Relaxed structures from a DFT study of C6H6 adsorbed on Mo(321)

They can include metastable forms and reference structures, such as a clean host or a free molecule. Learned potentials proposed many of the starting structures, and made any amorphous part.

A slab (C6H6Mo66), relaxed in rev-vdW-DF2 with the first 30 atoms held:
78
Lattice="9.9571 0 0 -1.9914 11.1768 0 0 0 25" pbc="T T F"
Mo 0 0 6
Mo 7.966 1.863 6
Mo 5.974 3.726 6
Mo 3.983 5.588 6
Mo 1.991 7.451 6
Mo 0 9.314 6
Mo 2.987 0.532 6.841
Mo 0.996 2.395 6.841
Mo 8.961 4.258 6.841
Mo 6.97 6.121 6.841
Mo 4.978 7.983 6.841
Mo 2.987 9.846 6.841
Mo 5.974 1.065 7.683
Mo 3.983 2.927 7.683
Mo 1.991 4.79 7.683
Mo 0 6.653 7.683
Mo 7.966 8.516 7.683
Mo 5.974 10.379 7.683
Mo 8.961 1.597 8.525
Mo 6.97 3.46 8.525
Mo 4.978 5.322 8.525
Mo 2.987 7.185 8.525
Mo 0.996 9.048 8.525
Mo -0.996 10.911 8.525
Mo 3.983 0.266 9.366
Mo 1.991 2.129 9.366
Mo 0 3.992 9.366
Mo 7.966 5.854 9.366
Mo 5.974 7.717 9.366
Mo 3.983 9.58 9.366
Mo 6.986 0.79 10.22
Mo 5.003 2.655 10.204
Mo 3.004 4.514 10.212
Mo 1.018 6.388 10.217
Mo -0.973 8.253 10.216
Mo 6.989 10.11 10.228
Mo 0.029 1.303 11.04
Mo 0.031 10.626 11.044
Mo 8.014 3.164 11.07
Mo 6.012 5.027 11.066
Mo 4.016 6.899 11.065
Mo 2.019 8.776 11.091
Mo 2.999 1.841 11.87
Mo 1.013 3.717 11.882
Mo -0.952 5.579 11.895
Mo 7.006 7.42 11.899
Mo 5.019 9.293 11.905
Mo 3.027 11.166 11.927
Mo 7.99 9.82 12.744
Mo 8.013 0.509 12.783
Mo 6.024 2.382 12.77
Mo 3.991 4.226 12.757
Mo 2.016 6.084 12.773
Mo 0.024 7.994 12.785
Mo 1.072 1.096 13.528
Mo 8.961 2.977 13.462
Mo 6.93 4.81 13.485
Mo 4.941 6.663 13.48
Mo 2.977 8.506 13.484
Mo 0.943 10.387 13.64
Mo 4.099 1.681 14.245
Mo -0.014 5.292 14.225
Mo 7.925 7.145 14.216
Mo 5.96 9.001 14.217
Mo 3.983 10.848 14.247
Mo 1.931 3.426 14.306
C 1.631 0.021 15.64
C 1.523 1.49 15.838
H -1.272 10.632 15.849
C 0.887 10.491 15.867
C 4.086 0.106 16.104
C 2.765 2.216 16.204
H 0.605 1.8 16.349
H 0.847 9.468 16.252
C 3.984 1.491 16.456
H 2.983 10.732 16.475
H 2.664 3.176 16.737
H 4.83 1.998 16.927

A slab (C6H6Mo66), relaxed in rev-vdW-DF2 with the first 30 atoms held:
78
Lattice="9.9571 0 0 -1.9914 11.1768 0 0 0 25" pbc="T T F"
Mo 0 0 6
Mo 7.966 1.863 6
Mo 5.974 3.726 6
Mo 3.983 5.588 6
Mo 1.991 7.451 6
Mo 0 9.314 6
Mo 2.987 0.532 6.841
Mo 0.996 2.395 6.841
Mo 8.961 4.258 6.841
Mo 6.97 6.121 6.841
Mo 4.978 7.983 6.841
Mo 2.987 9.846 6.841
Mo 5.974 1.065 7.683
Mo 3.983 2.927 7.683
Mo 1.991 4.79 7.683
Mo 0 6.653 7.683
Mo 7.966 8.516 7.683
Mo 5.974 10.379 7.683
Mo 8.961 1.597 8.525
Mo 6.97 3.46 8.525
Mo 4.978 5.322 8.525
Mo 2.987 7.185 8.525
Mo 0.996 9.048 8.525
Mo -0.996 10.911 8.525
Mo 3.983 0.266 9.366
Mo 1.991 2.129 9.366
Mo 0 3.992 9.366
Mo 7.966 5.854 9.366
Mo 5.974 7.717 9.366
Mo 3.983 9.58 9.366
Mo 6.989 0.789 10.213
Mo 4.997 2.657 10.21
Mo 3.01 4.523 10.211
Mo 1.019 6.388 10.211
Mo -0.971 8.248 10.225
Mo 6.991 10.108 10.224
Mo 0.044 1.299 11.076
Mo 8.001 3.165 11.069
Mo 6.008 5.034 11.065
Mo 4.019 6.909 11.066
Mo 2.03 8.775 11.083
Mo 0.043 10.617 11.062
Mo 5.01 -0.001 11.875
Mo 3.004 1.839 11.886
Mo 1.038 3.72 11.894
Mo -0.959 5.559 11.892
Mo 7.007 7.422 11.896
Mo 5.024 9.31 11.922
Mo 0.015 7.961 12.739
Mo 7.991 0.521 12.791
Mo 6.001 2.372 12.757
Mo 4.005 4.234 12.765
Mo 2.016 6.116 12.768
Mo 7.99 9.825 12.772
Mo 0.97 1.119 13.453
Mo 8.927 2.959 13.485
Mo 6.927 4.79 13.488
Mo 4.96 6.665 13.477
Mo 3.007 8.517 13.537
Mo 1.007 10.392 13.594
Mo 1.976 3.468 14.225
Mo -0.039 5.284 14.214
Mo 7.948 7.136 14.207
Mo 6.017 9.002 14.226
Mo 3.964 1.658 14.261
Mo 3.999 10.93 14.289
C 1.827 8.933 15.617
H 1.507 7.888 15.676
C 0.792 9.927 15.798
C 3.167 0.108 16.008
C 3.196 9.248 16.002
H -0.227 9.609 16.021
C 4.574 0.47 16.233
H 3.833 8.424 16.335
H 2.391 0.789 16.369
C 3.551 10.575 16.416
H 4.775 1.394 16.79
H 4.412 10.731 17.069

A slab (C6H6Mo66), relaxed in rev-vdW-DF2 with the first 30 atoms held:
78
Lattice="9.9571 0 0 -1.9914 11.1768 0 0 0 25" pbc="T T F"
Mo 0 0 6
Mo 7.966 1.863 6
Mo 5.974 3.726 6
Mo 3.983 5.588 6
Mo 1.991 7.451 6
Mo 0 9.314 6
Mo 2.987 0.532 6.841
Mo 0.996 2.395 6.841
Mo 8.961 4.258 6.841
Mo 6.97 6.121 6.841
Mo 4.978 7.983 6.841
Mo 2.987 9.846 6.841
Mo 5.974 1.065 7.683
Mo 3.983 2.927 7.683
Mo 1.991 4.79 7.683
Mo 0 6.653 7.683
Mo 7.966 8.516 7.683
Mo 5.974 10.379 7.683
Mo 8.961 1.597 8.525
Mo 6.97 3.46 8.525
Mo 4.978 5.322 8.525
Mo 2.987 7.185 8.525
Mo 0.996 9.048 8.525
Mo -0.996 10.911 8.525
Mo 3.983 0.266 9.366
Mo 1.991 2.129 9.366
Mo 0 3.992 9.366
Mo 7.966 5.854 9.366
Mo 5.974 7.717 9.366
Mo 3.983 9.58 9.366
Mo 6.997 0.789 10.224
Mo 5.013 2.654 10.215
Mo 3.011 4.518 10.2
Mo 1.008 6.383 10.207
Mo -0.989 8.253 10.223
Mo 6.988 10.11 10.251
Mo 0.025 1.301 11.031
Mo 8.013 3.151 11.084
Mo 6.021 5.023 11.065
Mo 4.02 6.888 11.059
Mo 2.011 8.762 11.06
Mo 0.039 10.623 11.072
Mo 4.981 9.293 11.848
Mo 3.042 1.846 11.888
Mo 1.036 3.704 11.896
Mo -0.963 5.565 11.901
Mo 6.998 7.42 11.919
Mo 3.029 11.165 11.901
Mo 2.018 6.099 12.746
Mo 6.005 2.379 12.778
Mo 4.005 4.246 12.758
Mo 0.035 7.935 12.765
Mo 8.027 9.796 12.831
Mo 8.003 0.502 12.868
Mo 1.024 1.089 13.482
Mo 8.955 2.997 13.517
Mo 6.961 4.787 13.501
Mo 4.952 6.64 13.486
Mo 2.955 8.53 13.465
Mo 0.968 10.354 13.52
Mo 3.993 1.615 14.217
Mo 2.006 3.476 14.221
Mo -0.022 5.312 14.238
Mo 5.884 8.96 14.209
Mo 7.971 7.135 14.256
Mo 3.851 10.886 14.26
C 9.061 1.115 15.06
C -1.085 10.583 15.082
C 8.032 0.037 15.341
C 7.843 9.496 15.367
C 0.487 0.773 15.49
H 8.717 2.098 15.495
H -0.085 10.279 15.504
H 7.168 0.472 15.907
H 8.319 8.651 15.932
C 6.569 9.97 15.936
H 0.921 1.249 16.376
H 6.207 9.603 16.901

A slab (C6H6Mo66), relaxed in rev-vdW-DF2 with the first 30 atoms held:
78
Lattice="9.9571 0 0 -1.9914 11.1768 0 0 0 25" pbc="T T F"
Mo 0 0 6
Mo 7.966 1.863 6
Mo 5.974 3.726 6
Mo 3.983 5.588 6
Mo 1.991 7.451 6
Mo 0 9.314 6
Mo 2.987 0.532 6.841
Mo 0.996 2.395 6.841
Mo 8.961 4.258 6.841
Mo 6.97 6.121 6.841
Mo 4.978 7.983 6.841
Mo 2.987 9.846 6.841
Mo 5.974 1.065 7.683
Mo 3.983 2.927 7.683
Mo 1.991 4.79 7.683
Mo 0 6.653 7.683
Mo 7.966 8.516 7.683
Mo 5.974 10.379 7.683
Mo 8.961 1.597 8.525
Mo 6.97 3.46 8.525
Mo 4.978 5.322 8.525
Mo 2.987 7.185 8.525
Mo 0.996 9.048 8.525
Mo -0.996 10.911 8.525
Mo 3.983 0.266 9.366
Mo 1.991 2.129 9.366
Mo 0 3.992 9.366
Mo 7.966 5.854 9.366
Mo 5.974 7.717 9.366
Mo 3.983 9.58 9.366
Mo 6.989 0.793 10.213
Mo 5.002 2.657 10.215
Mo 3.013 4.523 10.217
Mo 1.022 6.387 10.226
Mo -0.975 8.244 10.219
Mo 6.992 10.104 10.213
Mo 0.042 1.304 11.068
Mo 8 3.166 11.065
Mo 6.015 5.031 11.063
Mo 4.019 6.912 11.084
Mo 2.024 8.758 11.053
Mo 0.039 10.618 11.078
Mo 3.026 1.852 11.9
Mo 1.036 3.704 11.896
Mo -0.967 5.564 11.899
Mo 7.004 7.449 11.923
Mo 5.001 9.317 11.871
Mo 3.002 11.154 11.865
Mo 8.024 0.507 12.766
Mo 6.006 2.337 12.778
Mo 4.014 4.259 12.773
Mo 2.005 6.111 12.756
Mo 0.022 7.971 12.765
Mo 7.998 9.843 12.784
Mo 0.969 1.105 13.489
Mo 8.931 2.933 13.486
Mo 6.943 4.804 13.48
Mo 4.999 6.625 13.493
Mo 0.989 10.424 13.463
Mo 2.999 8.559 13.57
Mo 3.952 1.613 14.225
Mo 1.962 3.44 14.219
Mo -0.032 5.281 14.205
Mo 7.971 7.159 14.226
Mo 5.921 9.07 14.29
Mo 3.937 10.92 14.343
C 4.305 7.611 15.732
H 4.506 6.522 15.816
H 2.136 7.213 15.841
C 2.9 7.99 15.763
C 2.558 9.348 16.018
H 1.504 9.594 16.192
C 5.304 8.497 16.315
C 4.955 9.898 16.424
C 3.553 10.316 16.414
H 6.125 8.082 16.904
H 5.66 10.56 16.931
H 5.241 0.003 17.012

A slab (C6H6Mo66), relaxed in rev-vdW-DF2 with the first 30 atoms held:
78
Lattice="9.9571 0 0 -1.9914 11.1768 0 0 0 25" pbc="T T F"
Mo 0 0 6
Mo 7.966 1.863 6
Mo 5.974 3.726 6
Mo 3.983 5.588 6
Mo 1.991 7.451 6
Mo 0 9.314 6
Mo 2.987 0.532 6.841
Mo 0.996 2.395 6.841
Mo 8.961 4.258 6.841
Mo 6.97 6.121 6.841
Mo 4.978 7.983 6.841
Mo 2.987 9.846 6.841
Mo 5.974 1.065 7.683
Mo 3.983 2.927 7.683
Mo 1.991 4.79 7.683
Mo 0 6.653 7.683
Mo 7.966 8.516 7.683
Mo 5.974 10.379 7.683
Mo 8.961 1.597 8.525
Mo 6.97 3.46 8.525
Mo 4.978 5.322 8.525
Mo 2.987 7.185 8.525
Mo 0.996 9.048 8.525
Mo -0.996 10.911 8.525
Mo 3.983 0.266 9.366
Mo 1.991 2.129 9.366
Mo 0 3.992 9.366
Mo 7.966 5.854 9.366
Mo 5.974 7.717 9.366
Mo 3.983 9.58 9.366
Mo 6.986 0.79 10.22
Mo 5.003 2.656 10.204
Mo 3.004 4.514 10.213
Mo 1.018 6.388 10.217
Mo -0.973 8.253 10.217
Mo 6.989 10.11 10.228
Mo 0.029 1.303 11.04
Mo 0.031 10.626 11.044
Mo 8.014 3.164 11.07
Mo 6.013 5.027 11.066
Mo 4.017 6.899 11.065
Mo 2.019 8.776 11.091
Mo 2.999 1.841 11.871
Mo 1.013 3.717 11.882
Mo -0.952 5.58 11.895
Mo 7.006 7.42 11.899
Mo 5.019 9.293 11.905
Mo 3.027 11.167 11.928
Mo 7.991 9.82 12.744
Mo 8.014 0.51 12.784
Mo 6.025 2.382 12.769
Mo 3.991 4.227 12.757
Mo 2.016 6.085 12.773
Mo 0.025 7.994 12.785
Mo 1.073 1.096 13.53
Mo 8.962 2.977 13.463
Mo 6.93 4.81 13.485
Mo 4.941 6.663 13.48
Mo 2.977 8.506 13.484
Mo 0.944 10.387 13.641
Mo 4.101 1.683 14.246
Mo -0.013 5.292 14.225
Mo 7.925 7.145 14.216
Mo 5.961 9.001 14.217
Mo 3.985 10.85 14.247
Mo 1.931 3.426 14.307
C 1.641 0.022 15.642
C 1.529 1.492 15.84
C 0.901 10.497 15.87
H -1.259 10.63 15.854
C 4.096 0.116 16.11
C 2.768 2.222 16.205
H 0.863 9.474 16.255
H 0.611 1.798 16.352
C 3.99 1.5 16.458
H 2.995 10.745 16.48
H 2.665 3.182 16.738
H 4.835 2.012 16.925
